Relaxed structures: Ir(111) on ZnTiO3(10−14) (ilmenite structure)

The metal film is strained to fit the substrate, and the learned potential PET-MAD placed it. DFT then relaxed the substrate's upper half and the film's two nearest planes, with the rest of the film rigid.

The substrate's slab alone (48 O, 16 Ti and 16 Zn atoms), relaxed in r2SCAN+rVV10:
80
Lattice="-6.1524 -4.1839 0 5.6904 -8.3677 0 0 0 29.7119" pbc="T T F"
O -1.112 -8.775 5.5
O -3.957 -4.591 5.5
O 1.334 -10.43 6.19
O -1.511 -6.246 6.19
O 2.331 -5.399 6.198
O -0.514 -1.215 6.198
Ti -2.61 -8.197 6.454
Ti -5.455 -4.013 6.454
Zn 0.375 -6.016 6.655
Zn -2.47 -1.832 6.655
Ti -0.009 -9.374 6.8
Ti -2.854 -5.191 6.8
O -1.08 -11.068 7.012
Zn 3.107 -7.007 7.048
O -3.925 -6.884 7.012
Zn 0.262 -2.823 7.048
O 1.068 -7.768 7.207
O -1.778 -3.585 7.207
O -1.706 -8.584 7.992
O -4.551 -4.4 7.992
O 3.211 -8.891 8.17
O 0.366 -4.707 8.17
O 0.523 -9.738 8.869
O -2.322 -5.554 8.869
O 2.635 -6.394 8.982
O -0.21 -2.211 8.982
Ti 1.51 -8.191 9.166
Ti -1.335 -4.007 9.166
Zn -1.536 -10.255 9.307
Zn -4.381 -6.072 9.307
Zn -1.666 -7.312 9.562
Zn -4.511 -3.128 9.562
Ti 1.358 -5.218 9.673
Ti -1.487 -1.034 9.673
O 0.282 -6.983 9.889
O -2.563 -2.799 9.889
O 5.231 -7.856 9.955
O 2.385 -3.672 9.955
O 2.558 -8.621 10.688
O -0.287 -4.438 10.688
O -1.551 -9.01 10.913
O -4.396 -4.826 10.913
O 1.922 -5.631 11.619
O -0.923 -1.447 11.619
O 0.71 -10.677 11.696
O -2.135 -6.493 11.696
Ti -0.361 -12.449 11.91
Ti -3.207 -8.265 11.91
Zn 2.66 -10.356 12.02
Zn -0.185 -6.172 12.02
Zn 2.533 -7.417 12.266
Zn -0.312 -3.233 12.266
Ti -0.51 -9.471 12.426
Ti -3.355 -5.287 12.426
O 4.511 -7.084 12.594
O 1.665 -2.9 12.594
O 0.479 -7.922 12.718
O -2.367 -3.739 12.718
O -2.222 -8.773 13.418
O -5.067 -4.59 13.418
O 2.703 -9.08 13.589
O -0.142 -4.896 13.589
O -0.073 -9.893 14.378
O -2.918 -5.71 14.378
Zn 4.038 -6.473 14.531
Zn 1.193 -2.289 14.531
O 2.074 -6.594 14.578
O -0.771 -2.41 14.578
Ti 1.005 -8.286 14.785
Ti -1.84 -4.102 14.785
Zn 0.617 -11.648 14.933
Zn -2.228 -7.464 14.933
Ti 3.605 -9.465 15.129
Ti 0.76 -5.281 15.129
O 4.815 -8.078 15.386
O -0.341 -7.234 15.395
O 1.97 -3.894 15.386
O -3.187 -3.051 15.395
O 2.107 -8.889 16.084
O -0.738 -4.705 16.084

The strained film alone (44 Ir atoms), relaxed in r2SCAN+rVV10:
44
Lattice="-6.1524 -4.1839 0 5.6904 -8.3677 0 0 0 29.7119" pbc="T T F"
Ir -0.93 -11.461 18.351
Ir 3.503 -9.559 18.351
Ir 0.79 -9.179 18.351
Ir -1.922 -8.799 18.351
Ir 2.51 -6.897 18.351
Ir -0.203 -6.517 18.351
Ir -2.915 -6.136 18.351
Ir 1.517 -4.234 18.351
Ir -1.195 -3.854 18.351
Ir -3.908 -3.474 18.351
Ir 0.525 -1.572 18.351
Ir 2.027 -10.223 20.476
Ir -0.685 -9.843 20.476
Ir 3.747 -7.941 20.476
Ir 1.034 -7.561 20.476
Ir -1.678 -7.18 20.476
Ir 2.754 -5.278 20.476
Ir 0.042 -4.898 20.476
Ir -2.671 -4.518 20.476
Ir -5.383 -4.137 20.476
Ir 1.762 -2.616 20.476
Ir -0.951 -2.236 20.476
Ir 0.549 -10.884 22.601
Ir 2.269 -8.602 22.601
Ir -0.443 -8.221 22.601
Ir -3.156 -7.841 22.601
Ir 3.989 -6.32 22.601
Ir 1.277 -5.939 22.601
Ir -1.436 -5.559 22.601
Ir -4.148 -5.178 22.601
Ir 0.284 -3.277 22.601
Ir -2.428 -2.896 22.601
Ir -0.708 -0.614 22.601
Ir -0.928 -11.518 24.815
Ir 3.504 -9.616 24.815
Ir 0.792 -9.236 24.815
Ir -1.921 -8.855 24.815
Ir 2.512 -6.953 24.815
Ir -0.201 -6.573 24.815
Ir -2.913 -6.193 24.815
Ir 1.519 -4.291 24.815
Ir -1.193 -3.911 24.815
Ir -3.906 -3.53 24.815
Ir 0.527 -1.628 24.815
